Relaxed surfaces of Co2Al5 (P63/mmc)

Miller indices refer to the conventional cell with roughly a = 7.7 Å, c = 7.5 Å. A slab's termination, or an adsorbate's site, needn't be the most stable one. Unless it was free, the lattice is the bulk crystal's, which may come from another functional.

A (0001) slab with N added as an adsorbate (40 Al, 16 Co and 1 N atoms), relaxed in RPBE with the first 29 atoms held:
57
Lattice="7.729 0 0 0 13.3871 0 0 0 21.6634" pbc="T T F"
Al 0 13.37 5.755
Al 2.166 1.233 6.361
Al 5.563 1.233 6.361
Al 0 10.867 6.364
Al 3.865 4.676 6.495
Al 1.991 7.737 6.516
Al 5.738 7.737 6.516
Co 3.865 2.441 7.413
Co 0 8.79 7.433
Al 1.494 3.645 7.525
Al 6.235 3.645 7.525
Al 3.865 12.777 7.504
Co 0 1.719 7.596
Al 0 6.168 7.619
Al 2.372 10.231 7.555
Al 5.357 10.231 7.555
Co 1.486 12.508 7.595
Co 6.243 12.508 7.595
Co 2.374 5.857 7.925
Co 5.355 5.857 7.925
Co 3.865 8.37 7.89
Al 2.35 1.357 9.029
Al 5.379 1.357 9.029
Al 0 10.661 9.07
Al 3.865 4.077 9.208
Al 1.557 8.019 9.211
Al 6.172 8.019 9.211
Al 0 13.375 9.413
Al 3.865 6.705 9.75
Al 5.443 12.08 9.933
Al 0.014 2.613 9.956
Al 2.301 12.034 9.976
Al 1.511 5.337 10.133
Al 6.212 5.338 10.124
Al 3.824 9.411 10.114
Co 6.251 0.872 11.222
Co 0.014 11.727 11.217
Co 1.529 0.771 11.293
Al 3.884 0.5 11.546
Co 2.363 7.561 11.536
Al 2.365 3.032 11.635
Al 5.352 3.06 11.641
Co 3.845 4.964 11.559
Al 7.705 7.319 11.642
Co 5.312 7.632 11.613
Al 6.196 9.904 11.621
Co 3.956 11.305 11.647
Co 7.711 4.261 11.737
Al 1.442 9.845 11.793
Al 5.943 12.385 12.634
Al 0.016 2.024 12.663
Al 1.668 5.462 12.801
Al 6.015 5.479 12.792
Al 1.81 12.277 12.764
Al 3.777 9.218 12.897
N 2.631 10.656 13.17
Al 3.828 6.687 13.396

A (0001) slab with N added as an adsorbate (40 Al, 16 Co and 1 N atoms), relaxed in RPBE with the first 29 atoms held:
57
Lattice="7.729 0 0 0 13.3871 0 0 0 21.6634" pbc="T T F"
Al 0 13.37 5.755
Al 2.166 1.233 6.361
Al 5.563 1.233 6.361
Al 0 10.867 6.364
Al 3.865 4.676 6.495
Al 1.991 7.737 6.516
Al 5.738 7.737 6.516
Co 3.865 2.441 7.413
Co 0 8.79 7.433
Al 1.494 3.645 7.525
Al 6.235 3.645 7.525
Al 3.865 12.777 7.504
Co 0 1.719 7.596
Al 0 6.168 7.619
Al 2.372 10.231 7.555
Al 5.357 10.231 7.555
Co 1.486 12.508 7.595
Co 6.243 12.508 7.595
Co 2.374 5.857 7.925
Co 5.355 5.857 7.925
Co 3.865 8.37 7.89
Al 2.35 1.357 9.029
Al 5.379 1.357 9.029
Al 0 10.661 9.07
Al 3.865 4.077 9.208
Al 1.557 8.019 9.211
Al 6.172 8.019 9.211
Al 0 13.375 9.413
Al 3.865 6.705 9.75
Al 0 2.591 9.884
Al 2.308 12.069 9.964
Al 5.421 12.069 9.964
Al 1.564 5.381 10.117
Al 6.165 5.381 10.116
Al 3.865 9.418 10.089
Co 1.427 0.92 11.302
Co 6.302 0.92 11.302
Co 0 11.698 11.269
Co 0 4.292 11.406
Al 3.865 0.497 11.544
Al 2.412 3.035 11.504
Al 5.317 3.035 11.504
Co 3.865 4.94 11.621
Al 0 7.28 11.641
Co 2.351 7.499 11.611
Co 5.379 7.499 11.61
Al 1.506 9.834 11.624
Al 6.224 9.834 11.624
Co 3.865 11.264 11.732
Al 1.864 12.362 12.635
Al 5.865 12.362 12.635
Al 0 2.346 12.84
Al 3.865 9.149 12.794
Al 1.589 5.293 12.916
Al 6.14 5.294 12.916
Al 3.865 6.612 13.374
N 0 4.277 13.46

A (0001) slab (40 Al and 16 Co atoms), relaxed in r2SCAN:
56
Lattice="7.6131 0 0 0 13.1863 0 0 0 21.5397" pbc="T T F"
Al 0 0.017 7.024
Al 0 2.488 7.61
Al 2.135 11.961 7.605
Al 5.478 11.961 7.605
Al 3.807 8.591 7.746
Al 1.957 5.565 7.763
Al 5.657 5.565 7.763
Co 3.807 10.788 8.639
Al 3.807 0.585 8.733
Co 0 4.528 8.652
Co 1.46 0.862 8.8
Co 6.153 0.862 8.8
Al 2.335 3.113 8.784
Al 5.278 3.113 8.784
Al 0 7.101 8.849
Al 1.477 9.595 8.758
Al 6.137 9.595 8.758
Co 0 11.496 8.802
Co 3.807 4.953 9.105
Co 2.347 7.413 9.138
Co 5.266 7.413 9.138
Al 2.306 11.859 10.223
Al 5.307 11.859 10.223
Al 0 2.679 10.263
Al 1.537 5.287 10.405
Al 6.076 5.287 10.405
Al 3.807 9.164 10.401
Al 0 0.014 10.595
Al 3.807 6.58 10.944
Al 2.27 1.307 11.135
Al 5.343 1.307 11.135
Al 0 10.616 11.139
Al 3.807 3.914 11.277
Al 1.5 7.921 11.316
Al 6.113 7.921 11.316
Co 0 1.64 12.435
Co 1.46 12.367 12.402
Co 6.154 12.367 12.402
Co 2.346 5.731 12.739
Co 5.267 5.731 12.739
Co 3.807 8.283 12.738
Al 3.807 12.678 12.691
Al 1.471 3.48 12.755
Al 6.142 3.48 12.755
Al 0 6.008 12.807
Al 2.33 10.185 12.781
Al 5.283 10.185 12.781
Co 3.807 2.065 12.888
Co 0 8.991 12.901
Al 1.85 1.029 13.777
Al 5.763 1.029 13.777
Al 0 11.188 13.794
Al 3.807 4.105 13.93
Al 1.672 7.818 13.935
Al 5.942 7.818 13.935
Al 3.807 6.576 14.516

A (0001) slab with H added as an adsorbate (40 Al, 16 Co and 1 H atoms), relaxed in r2SCAN with the first 29 atoms held:
57
Lattice="7.6131 0 0 0 13.1863 0 0 0 21.5397" pbc="T T F"
Al 0 0.017 5.774
Al 0 2.488 6.36
Al 2.135 11.961 6.355
Al 5.478 11.961 6.355
Al 1.957 5.565 6.513
Al 5.657 5.565 6.513
Al 3.807 8.591 6.496
Co 0 4.528 7.402
Co 3.807 10.788 7.389
Al 3.807 0.585 7.483
Al 2.335 3.113 7.534
Al 5.278 3.113 7.534
Al 1.477 9.595 7.508
Al 6.137 9.595 7.508
Co 1.46 0.862 7.55
Co 6.153 0.862 7.55
Al 0 7.101 7.599
Co 0 11.496 7.552
Co 3.807 4.953 7.855
Co 2.347 7.413 7.888
Co 5.266 7.413 7.888
Al 0 2.679 9.013
Al 2.306 11.859 8.973
Al 5.307 11.859 8.973
Al 1.537 5.287 9.155
Al 6.076 5.287 9.155
Al 3.807 9.164 9.151
Al 0 0.014 9.345
Al 3.807 6.58 9.694
Al 2.268 1.303 9.88
Al 5.345 1.303 9.88
Al 0 10.623 9.882
Al 3.806 3.911 10.01
Al 1.502 7.918 10.053
Al 6.111 7.918 10.054
Co 0 1.647 11.183
Co 1.461 12.359 11.15
Co 6.151 12.359 11.15
Al 3.806 12.677 11.427
Al 1.476 3.483 11.513
Al 6.136 3.483 11.513
Co 2.351 5.74 11.521
Co 5.262 5.74 11.522
Co 3.806 8.271 11.51
Al 2.34 10.18 11.544
Al 5.273 10.18 11.544
Co 3.806 2.059 11.617
Al 0 5.994 11.597
Co 0 9.004 11.621
Al 1.854 1.025 12.52
Al 5.758 1.025 12.52
Al 0 11.189 12.544
Al 3.806 4.106 12.632
Al 1.67 7.824 12.643
Al 5.943 7.824 12.644
Al 3.807 6.582 13.393
H 3.802 6.568 14.996

A (0001) slab with H added as an adsorbate (40 Al, 16 Co and 1 H atoms), relaxed in r2SCAN with the first 29 atoms held:
57
Lattice="7.6131 0 0 0 13.1863 0 0 0 21.5397" pbc="T T F"
Al 0 0.017 5.774
Al 0 2.488 6.36
Al 2.135 11.961 6.355
Al 5.478 11.961 6.355
Al 1.957 5.565 6.513
Al 5.657 5.565 6.513
Al 3.807 8.591 6.496
Co 0 4.528 7.402
Co 3.807 10.788 7.389
Al 3.807 0.585 7.483
Al 2.335 3.113 7.534
Al 5.278 3.113 7.534
Al 1.477 9.595 7.508
Al 6.137 9.595 7.508
Co 1.46 0.862 7.55
Co 6.153 0.862 7.55
Al 0 7.101 7.599
Co 0 11.496 7.552
Co 3.807 4.953 7.855
Co 2.347 7.413 7.888
Co 5.266 7.413 7.888
Al 0 2.679 9.013
Al 2.306 11.859 8.973
Al 5.307 11.859 8.973
Al 1.537 5.287 9.155
Al 6.076 5.287 9.155
Al 3.807 9.164 9.151
Al 0 0.014 9.345
Al 3.807 6.58 9.694
Al 2.273 1.308 9.891
Al 5.341 1.308 9.891
Al 0 10.612 9.894
Al 3.807 3.935 10.051
Al 1.504 7.91 10.069
Al 6.109 7.91 10.069
Co 0 1.649 11.185
Co 1.46 12.36 11.152
Co 6.154 12.36 11.152
Al 3.807 12.678 11.435
Al 1.487 3.482 11.532
Al 6.126 3.482 11.532
Co 2.351 5.721 11.455
Co 5.262 5.721 11.455
Co 3.807 8.272 11.525
Al 2.324 10.172 11.544
Al 5.29 10.172 11.544
Al 0 5.973 11.566
Co 0 8.977 11.647
Co 3.807 2.075 11.656
Al 1.847 1.021 12.528
Al 5.766 1.021 12.528
Al 0 11.176 12.543
Al 1.66 7.771 12.675
Al 5.953 7.771 12.675
Al 3.806 4.094 12.771
Al 3.806 6.494 13.251
H 3.806 5.092 14.324

A (0001) slab with S added as an adsorbate (40 Al, 16 Co and 1 S atoms), relaxed in r2SCAN with the first 29 atoms held:
57
Lattice="7.6131 0 0 0 13.1863 0 0 0 21.5397" pbc="T T F"
Al 0 0.017 5.774
Al 0 2.488 6.36
Al 2.135 11.961 6.355
Al 5.478 11.961 6.355
Al 1.957 5.565 6.513
Al 5.657 5.565 6.513
Al 3.807 8.591 6.496
Co 0 4.528 7.402
Co 3.807 10.788 7.389
Al 3.807 0.585 7.483
Al 2.335 3.113 7.534
Al 5.278 3.113 7.534
Al 1.477 9.595 7.508
Al 6.137 9.595 7.508
Co 1.46 0.862 7.55
Co 6.153 0.862 7.55
Al 0 7.101 7.599
Co 0 11.496 7.552
Co 3.807 4.953 7.855
Co 2.347 7.413 7.888
Co 5.266 7.413 7.888
Al 0 2.679 9.013
Al 2.306 11.859 8.973
Al 5.307 11.859 8.973
Al 1.537 5.287 9.155
Al 6.076 5.287 9.155
Al 3.807 9.164 9.151
Al 0 0.014 9.345
Al 3.807 6.58 9.694
Al 2.272 1.307 9.885
Al 5.341 1.307 9.885
Al 0 10.624 9.89
Al 3.806 3.96 10.096
Al 1.499 7.907 10.062
Al 6.114 7.907 10.062
Co 0 1.641 11.18
Co 1.464 12.361 11.153
Co 6.149 12.361 11.153
Al 3.807 12.673 11.432
Al 1.491 3.476 11.53
Al 6.123 3.476 11.53
Co 2.364 5.714 11.458
Co 5.251 5.715 11.458
Co 3.806 2.065 11.626
Al 0.001 5.941 11.602
Co 3.807 8.259 11.553
Co 0 9.004 11.627
Al 2.331 10.169 11.557
Al 5.283 10.169 11.557
Al 1.856 1.028 12.529
Al 5.757 1.028 12.529
Al 1.651 7.777 12.645
Al 5.964 7.777 12.646
Al 0 11.194 12.551
Al 3.807 3.998 12.917
Al 3.807 6.486 13.3
S 3.805 4.993 14.933

A (0001) slab with S added as an adsorbate (40 Al, 16 Co and 1 S atoms), relaxed in r2SCAN with the first 29 atoms held:
57
Lattice="7.6131 0 0 0 13.1863 0 0 0 21.5397" pbc="T T F"
Al 0 0.017 5.774
Al 0 2.488 6.36
Al 2.135 11.961 6.355
Al 5.478 11.961 6.355
Al 1.957 5.565 6.513
Al 5.657 5.565 6.513
Al 3.807 8.591 6.496
Co 0 4.528 7.402
Co 3.807 10.788 7.389
Al 3.807 0.585 7.483
Al 2.335 3.113 7.534
Al 5.278 3.113 7.534
Al 1.477 9.595 7.508
Al 6.137 9.595 7.508
Co 1.46 0.862 7.55
Co 6.153 0.862 7.55
Al 0 7.101 7.599
Co 0 11.496 7.552
Co 3.807 4.953 7.855
Co 2.347 7.413 7.888
Co 5.266 7.413 7.888
Al 0 2.679 9.013
Al 2.306 11.859 8.973
Al 5.307 11.859 8.973
Al 1.537 5.287 9.155
Al 6.076 5.287 9.155
Al 3.807 9.164 9.151
Al 0 0.014 9.345
Al 3.807 6.58 9.694
Al 2.244 1.301 9.877
Al 5.37 1.301 9.877
Al 0 10.621 9.897
Al 3.807 3.923 10.005
Al 1.503 7.92 10.069
Al 6.11 7.92 10.069
Co 0 1.646 11.228
Co 1.48 12.383 11.167
Co 6.133 12.383 11.167
Al 3.807 12.641 11.338
Al 1.454 3.494 11.441
Al 6.159 3.494 11.441
Co 3.807 2.07 11.483
Co 2.348 5.717 11.512
Co 5.265 5.717 11.512
Co 3.807 8.287 11.478
Al 2.319 10.176 11.532
Al 5.294 10.176 11.532
Al 0 6.031 11.562
Co 0 8.986 11.653
Al 0 11.197 12.533
Al 1.863 1.021 12.587
Al 5.751 1.021 12.587
Al 3.807 4.097 12.686
Al 1.674 7.818 12.696
Al 5.939 7.818 12.696
Al 3.807 6.583 13.264
S 3.807 1.963 13.788

A (0001) slab (40 Al and 16 Co atoms), relaxed in HSE06+D4 with the first 29 atoms held:
56
Lattice="7.6131 0 0 0 13.1863 0 0 0 21.5397" pbc="T T F"
Al 0 0.017 5.774
Al 0 2.488 6.36
Al 2.135 11.961 6.355
Al 5.478 11.961 6.355
Al 1.957 5.565 6.513
Al 5.657 5.565 6.513
Al 3.807 8.591 6.496
Co 0 4.528 7.402
Co 3.807 10.788 7.389
Al 3.807 0.585 7.483
Al 2.335 3.113 7.534
Al 5.278 3.113 7.534
Al 1.477 9.595 7.508
Al 6.137 9.595 7.508
Co 1.46 0.862 7.55
Co 6.153 0.862 7.55
Al 0 7.101 7.599
Co 0 11.496 7.552
Co 3.807 4.953 7.855
Co 2.347 7.413 7.888
Co 5.266 7.413 7.888
Al 0 2.679 9.013
Al 2.306 11.859 8.973
Al 5.307 11.859 8.973
Al 1.537 5.287 9.155
Al 6.076 5.287 9.155
Al 3.807 9.164 9.151
Al 0 0.014 9.345
Al 3.807 6.58 9.694
Al 2.273 1.304 9.84
Al 5.34 1.304 9.84
Al 0 10.624 9.836
Al 3.807 3.879 9.958
Al 1.478 7.942 10.002
Al 6.136 7.942 10.002
Co 0 1.637 11.143
Co 1.469 12.359 11.107
Co 6.145 12.359 11.107
Al 3.807 12.682 11.394
Al 1.47 3.457 11.453
Al 6.143 3.457 11.453
Co 2.305 5.713 11.468
Co 5.308 5.713 11.468
Al 0 5.956 11.519
Co 3.807 8.336 11.461
Al 2.332 10.205 11.49
Al 5.282 10.205 11.49
Co 3.807 2.059 11.561
Co 0 9.027 11.571
Al 1.852 1.024 12.448
Al 5.761 1.024 12.448
Al 0 11.221 12.472
Al 3.807 4.08 12.573
Al 1.642 7.834 12.576
Al 5.972 7.834 12.576
Al 3.807 6.59 13.046

A (0001) slab with H added as an adsorbate (40 Al, 16 Co and 1 H atoms), relaxed in HSE06+D4 with the first 29 atoms held:
57
Lattice="7.6131 0 0 0 13.1863 0 0 0 21.5397" pbc="T T F"
Al 0 0.017 5.774
Al 0 2.488 6.36
Al 2.135 11.961 6.355
Al 5.478 11.961 6.355
Al 1.957 5.565 6.513
Al 5.657 5.565 6.513
Al 3.807 8.591 6.496
Co 0 4.528 7.402
Co 3.807 10.788 7.389
Al 3.807 0.585 7.483
Al 2.335 3.113 7.534
Al 5.278 3.113 7.534
Al 1.477 9.595 7.508
Al 6.137 9.595 7.508
Co 1.46 0.862 7.55
Co 6.153 0.862 7.55
Al 0 7.101 7.599
Co 0 11.496 7.552
Co 3.807 4.953 7.855
Co 2.347 7.413 7.888
Co 5.266 7.413 7.888
Al 0 2.679 9.013
Al 2.306 11.859 8.973
Al 5.307 11.859 8.973
Al 1.537 5.287 9.155
Al 6.076 5.287 9.155
Al 3.807 9.164 9.151
Al 0 0.014 9.345
Al 3.807 6.58 9.694
Al 2.269 1.304 9.845
Al 5.344 1.304 9.845
Al 0 10.619 9.842
Al 3.807 3.893 9.959
Al 1.491 7.931 10.005
Al 6.122 7.931 10.005
Co 0 1.655 11.143
Co 1.472 12.351 11.108
Co 6.142 12.351 11.108
Al 3.807 12.673 11.395
Co 3.807 2.058 11.548
Al 1.467 3.48 11.484
Al 6.147 3.48 11.484
Co 2.33 5.727 11.479
Co 5.283 5.727 11.479
Co 3.807 8.294 11.469
Al 2.348 10.188 11.511
Al 5.266 10.188 11.511
Al 0 5.96 11.579
Co 0 9.002 11.558
Al 1.851 1.022 12.451
Al 5.762 1.022 12.451
Al 0 11.193 12.472
Al 3.807 4.1 12.553
Al 1.667 7.828 12.57
Al 5.946 7.828 12.57
Al 3.807 6.584 13.29
H 3.806 6.56 14.893

A (0001) slab with S added as an adsorbate (40 Al, 16 Co and 1 S atoms), relaxed in HSE06+D4 with the first 29 atoms held:
57
Lattice="7.6131 0 0 0 13.1863 0 0 0 21.5397" pbc="T T F"
Al 0 0.017 5.774
Al 0 2.488 6.36
Al 2.135 11.961 6.355
Al 5.478 11.961 6.355
Al 1.957 5.565 6.513
Al 5.657 5.565 6.513
Al 3.807 8.591 6.496
Co 0 4.528 7.402
Co 3.807 10.788 7.389
Al 3.807 0.585 7.483
Al 2.335 3.113 7.534
Al 5.278 3.113 7.534
Al 1.477 9.595 7.508
Al 6.137 9.595 7.508
Co 1.46 0.862 7.55
Co 6.153 0.862 7.55
Al 0 7.101 7.599
Co 0 11.496 7.552
Co 3.807 4.953 7.855
Co 2.347 7.413 7.888
Co 5.266 7.413 7.888
Al 0 2.679 9.013
Al 2.306 11.859 8.973
Al 5.307 11.859 8.973
Al 1.537 5.287 9.155
Al 6.076 5.287 9.155
Al 3.807 9.164 9.151
Al 0 0.014 9.345
Al 3.807 6.58 9.694
Al 2.242 1.301 9.84
Al 5.371 1.301 9.84
Al 0 10.634 9.841
Al 3.807 3.888 9.939
Al 1.478 7.94 10.004
Al 6.135 7.94 10.004
Co 1.502 12.381 11.125
Co 6.111 12.381 11.125
Co 0 1.645 11.189
Al 3.807 12.65 11.32
Co 3.807 2.068 11.403
Al 1.454 3.47 11.402
Al 6.159 3.47 11.402
Co 2.303 5.698 11.485
Co 5.31 5.698 11.485
Al 0 5.974 11.527
Co 3.807 8.338 11.465
Al 2.322 10.198 11.498
Al 5.291 10.198 11.498
Co 0 9.032 11.568
Al 1.86 1.023 12.522
Al 5.753 1.023 12.522
Al 0 11.241 12.458
Al 3.807 4.076 12.584
Al 1.637 7.829 12.587
Al 5.976 7.829 12.587
Al 3.807 6.587 13.04
S 3.807 1.966 13.687

A (20-21) slab (80 Al and 32 Co atoms), relaxed in r2SCAN with the first 43 atoms held:
112
Lattice="7.6131 0 0 3.8066 16.4211 0 0 0 26.4068" pbc="T T F"
Co 3.807 7.14 10.962
Al 6.02 8.601 11.171
Al 9.206 8.601 11.171
Al 7.613 11.087 11.323
Co 7.613 6.93 11.442
Co 5.256 10.92 11.706
Co 9.97 10.92 11.706
Al 3.807 12.978 11.694
Co 5.256 15.035 11.682
Co 9.97 15.035 11.682
Co 3.807 2.604 11.945
Al 7.613 14.868 12.064
Al 2.214 0.933 12.217
Al 5.4 0.933 12.217
Co 7.613 2.394 12.425
Al 7.613 4.89 12.556
Al 2.267 6.405 12.641
Al 5.347 6.405 12.641
Al 3.807 8.928 12.709
Al 6.02 12.885 13.048
Al 9.206 12.885 13.048
Al 0 0 13.203
Al 2.214 3.537 13.358
Al 5.4 3.537 13.358
Al 7.613 7.493 13.698
Al 6.073 10.017 13.766
Al 9.153 10.017 13.766
Al 3.807 11.531 13.851
Co 3.807 14.027 13.982
Al 6.02 15.488 14.19
Al 9.206 15.488 14.19
Al 3.807 1.553 14.342
Co 7.613 13.817 14.461
Co 1.45 1.386 14.725
Co 6.164 1.386 14.725
Al 7.613 3.443 14.713
Co 1.45 5.501 14.701
Co 6.164 5.501 14.701
Co 3.807 9.491 14.965
Al 3.807 5.334 15.084
Al 2.214 7.82 15.236
Al 5.4 7.82 15.236
Co 7.613 9.281 15.444
Al 5.421 15.52 7.088
Al 9.805 15.52 7.088
Al 3.807 2.769 7.221
Al 3.807 9.634 7.677
Al 5.42 12.745 7.75
Al 9.806 12.745 7.75
Al 7.613 14.289 7.877
Co 3.807 0.254 7.979
Al 1.553 1.779 8.068
Al 6.06 1.779 8.068
Co 7.613 0.09 8.379
Al 7.613 4.115 8.438
Al 3.807 6.111 8.496
Co 2.374 3.975 8.759
Co 5.24 3.975 8.759
Co 7.613 12.18 8.818
Al 7.613 8.04 8.909
Co 2.433 8.144 8.911
Co 5.18 8.144 8.911
Al 6.057 10.413 9.028
Al 9.169 10.413 9.028
Co 3.807 11.928 9.358
Al 3.807 14.44 9.51
Al 3.807 2.033 9.695
Al 6.063 15.989 9.659
Al 9.163 15.989 9.659
Al 1.583 6.007 9.9
Al 6.03 6.007 9.9
Al 3.807 9.614 10.239
Al 6.033 13.052 10.331
Al 9.193 13.052 10.331
Al 7.613 0.612 10.667
Al 1.538 3.122 10.77
Al 6.075 3.122 10.77
Al 3.807 4.667 10.776
Al 7.613 11.737 15.579
Al 5.345 13.306 15.624
Al 9.882 13.306 15.624
Al 3.807 15.812 15.742
Al 2.219 3.371 16.08
Al 5.395 3.371 16.08
Al 7.613 6.808 16.163
Al 5.377 10.419 16.498
Al 9.849 10.419 16.498
Al 2.271 0.434 16.723
Al 5.343 0.434 16.723
Al 7.613 1.97 16.908
Al 7.613 14.317 16.861
Co 7.613 4.503 17.034
Al 2.244 6.007 17.366
Al 5.369 6.007 17.366
Co 6.245 8.282 17.489
Co 8.981 8.282 17.489
Al 3.807 8.372 17.493
Co 3.807 4.257 17.579
Co 6.176 12.423 17.581
Co 9.05 12.423 17.581
Al 7.613 10.331 17.899
Al 3.807 12.364 17.951
Co 3.807 16.296 18.041
Al 5.409 14.626 18.341
Al 9.817 14.626 18.341
Co 7.613 16.254 18.375
Al 3.807 2.165 18.512
Al 1.597 3.675 18.657
Al 6.017 3.675 18.657
Al 7.613 6.789 18.73
Al 1.631 0.909 19.298
Al 5.982 0.909 19.298

A (11-20) slab (60 Al and 24 Co atoms), relaxed in r2SCAN:
84
Lattice="7.5197 0 0 0 13.1863 0 0 0 26.347" pbc="T T F"
Co 5.64 5.899 7.322
Co 1.88 7.287 7.322
Al 0.372 5.289 7.759
Al 3.388 5.289 7.759
Al 4.132 7.898 7.759
Al 7.147 7.898 7.759
Al 5.64 3.617 7.958
Al 1.88 9.569 7.958
Al 0 0 9.198
Al 3.76 0 9.198
Al 0.418 2.624 9.248
Al 3.342 2.624 9.248
Al 4.177 10.562 9.248
Al 7.102 10.562 9.248
Co 1.88 4.448 9.304
Co 5.64 8.739 9.304
Co 5.64 1.73 9.389
Co 1.88 11.457 9.389
Al 5.64 6.194 9.523
Al 1.88 6.992 9.523
Co 1.88 0.827 10.762
Co 5.64 12.36 10.762
Al 5.64 3.517 10.936
Al 1.88 9.669 10.936
Al 0.458 5.285 10.99
Al 3.302 5.285 10.99
Al 4.217 7.901 10.99
Al 7.062 7.901 10.99
Al 4.227 1.266 11.484
Al 7.052 1.266 11.484
Al 0.467 11.921 11.484
Al 3.292 11.921 11.484
Al 1.88 3.057 11.588
Al 5.64 10.129 11.588
Co 5.64 5.771 11.814
Co 1.88 7.415 11.814
Al 1.88 0.416 13.174
Co 5.64 2.119 13.174
Al 4.219 3.995 13.174
Al 7.06 3.995 13.174
Co 1.88 4.894 13.174
Al 0 6.593 13.174
Al 3.76 6.593 13.174
Co 5.64 8.292 13.174
Al 0.459 9.191 13.174
Al 3.301 9.191 13.174
Co 1.88 11.067 13.174
Al 5.64 12.77 13.174
Co 5.64 5.771 14.533
Co 1.88 7.415 14.533
Al 1.88 3.057 14.759
Al 5.64 10.129 14.759
Al 4.227 1.266 14.863
Al 7.052 1.266 14.863
Al 0.467 11.921 14.863
Al 3.292 11.921 14.863
Al 5.64 3.517 15.411
Al 0.458 5.285 15.357
Al 3.302 5.285 15.357
Al 4.217 7.901 15.357
Al 7.062 7.901 15.357
Al 1.88 9.669 15.411
Co 1.88 0.827 15.585
Co 5.64 12.36 15.585
Al 5.64 6.194 16.824
Al 1.88 6.992 16.824
Co 5.64 1.73 16.958
Co 1.88 4.448 17.043
Co 5.64 8.739 17.043
Co 1.88 11.457 16.958
Al 0 0 17.149
Al 3.76 0 17.149
Al 0.418 2.624 17.099
Al 3.342 2.624 17.099
Al 4.177 10.562 17.099
Al 7.102 10.562 17.099
Al 5.64 3.617 18.389
Al 1.88 9.569 18.389
Al 0.372 5.289 18.588
Al 3.388 5.289 18.588
Al 4.132 7.898 18.588
Al 7.147 7.898 18.588
Co 5.64 5.899 19.025
Co 1.88 7.287 19.025

A (21-32) slab (100 Al and 40 Co atoms), relaxed in r2SCAN:
140
Lattice="10.7007 0 0 0.1321 16.9814 0 0 0 25.171" pbc="T T F"
Al 9.246 14.08 7.148
Al 1.34 13.062 7.294
Al 8.087 1.1 7.822
Co 9.453 16.162 8.11
Co 7.706 5.132 8.195
Al 2.014 6.402 8.172
Al 4.994 9.39 8.171
Al 7.787 10.276 8.224
Al 3.528 11.761 8.223
Al 9.89 11.784 8.218
Al 5.272 5.074 8.311
Al 0.099 1.114 8.445
Al 9.322 3.402 8.416
Al 10.455 9.167 8.394
Al 5.4 13.649 8.353
Co 3.054 14.289 8.416
Al 3.231 16.738 8.534
Co 6.797 2.937 8.608
Al 7.304 15.456 8.571
Co 1.308 11.043 8.715
Al 0.907 15.461 8.654
Co 4.139 7.248 8.773
Al 6.72 7.212 8.821
Co 7.796 12.799 8.784
Al 5.589 0.884 8.852
Al 9.47 6.363 8.996
Al 2.407 8.972 9.003
Co 3.132 4.783 9.461
Co 5.148 15.709 9.727
Al 5.749 11.436 9.784
Al 9.438 14.163 9.832
Al 2.354 2.558 9.979
Co 6.691 9.268 10.009
Al 1.484 13.047 9.959
Al 4.974 3.256 10.177
Al 0.841 5.012 10.217
Co 0.388 7.662 10.195
Al 9.583 16.753 10.345
Al 7.132 4.902 10.372
Co 1.325 0.423 10.465
Al 7.782 2.167 10.489
Co 4.093 13.127 10.543
Co 9.338 4.266 10.639
Al 2.672 6.865 10.638
Al 8.373 11.408 10.611
Al 2.721 15.249 10.564
Al 6.652 13.823 10.697
Al 4.586 8.593 10.761
Al 8.879 8.74 10.762
Al 0.431 10.306 10.757
Al 3.022 11.02 10.84
Co 5.038 5.978 10.859
Al 3.839 0.489 11.102
Al 10.384 2.2 11.141
Al 6.815 16.463 11.323
Co 0.426 14.831 11.379
Al 6.765 7.331 11.738
Al 9.553 6.302 11.816
Al 3.007 4.6 11.885
Co 2.396 8.959 11.885
Co 4.045 2.541 12.205
Al 6.824 9.982 12.283
Al 4.666 15.075 12.254
Co 8.366 0.852 12.356
Al 10.545 12.732 12.357
Al 5.232 12.434 12.516
Al 2.44 13.455 12.456
Al 8.94 15.2 12.522
Al 0 0 12.586
Al 1.893 1.782 12.649
Co 1.382 6.375 12.602
Al 0.066 8.491 12.586
Co 9.451 10.606 12.569
Al 8.393 3.527 12.715
Al 5.601 4.547 12.656
Al 0.288 4.249 12.814
Co 2.467 16.129 12.815
Al 6.167 1.906 12.917
Al 4.009 6.999 12.888
Co 6.788 14.44 12.966
Co 8.436 8.023 13.286
Al 7.826 12.381 13.286
Al 4.068 9.65 13.434
Al 1.28 10.679 13.355
Al 4.018 0.519 13.848
Co 10.407 2.151 13.792
Al 0.449 14.781 14.03
Al 6.994 16.493 14.069
Al 7.811 5.961 14.331
Co 5.795 11.004 14.312
Al 10.401 6.675 14.414
Al 1.954 8.241 14.409
Al 6.247 8.389 14.41
Al 4.181 3.159 14.474
Al 8.161 10.117 14.534
Co 1.495 12.715 14.532
Al 8.112 1.732 14.607
Co 6.74 3.854 14.628
Al 2.46 5.574 14.56
Al 3.051 14.814 14.682
Co 9.508 16.559 14.706
Al 1.25 0.229 14.826
Al 3.7 12.079 14.799
Co 10.445 9.319 14.976
Al 9.991 11.97 14.954
Al 5.859 13.726 14.994
Al 9.349 3.935 15.212
Co 4.141 7.714 15.162
Al 8.479 14.423 15.192
Al 1.395 2.818 15.339
Co 5.685 1.273 15.444
Al 5.084 5.545 15.387
Co 7.701 12.199 15.711
Al 8.426 8.009 16.168
Al 1.362 10.619 16.175
Al 4.113 9.77 16.35
Al 5.243 16.098 16.319
Co 3.036 4.183 16.387
Co 6.694 9.734 16.398
Al 9.926 1.521 16.517
Co 9.525 5.939 16.456
Al 7.602 0.243 16.637
Al 3.529 1.525 16.6
Co 4.036 14.044 16.563
Al 10.734 15.867 16.726
Co 7.779 2.692 16.755
Al 5.433 3.332 16.818
Al 0.378 7.814 16.777
Al 1.511 13.58 16.755
Al 7.305 5.22 16.948
Al 3.046 6.706 16.947
Al 5.561 11.908 16.86
Al 0.943 5.197 16.953
Al 5.839 7.591 17.001
Al 8.819 10.579 16.999
Co 3.126 11.849 16.976
Co 1.38 0.819 17.061
Al 2.746 15.882 17.349
Al 9.493 3.92 17.877
Al 1.587 2.901 18.023
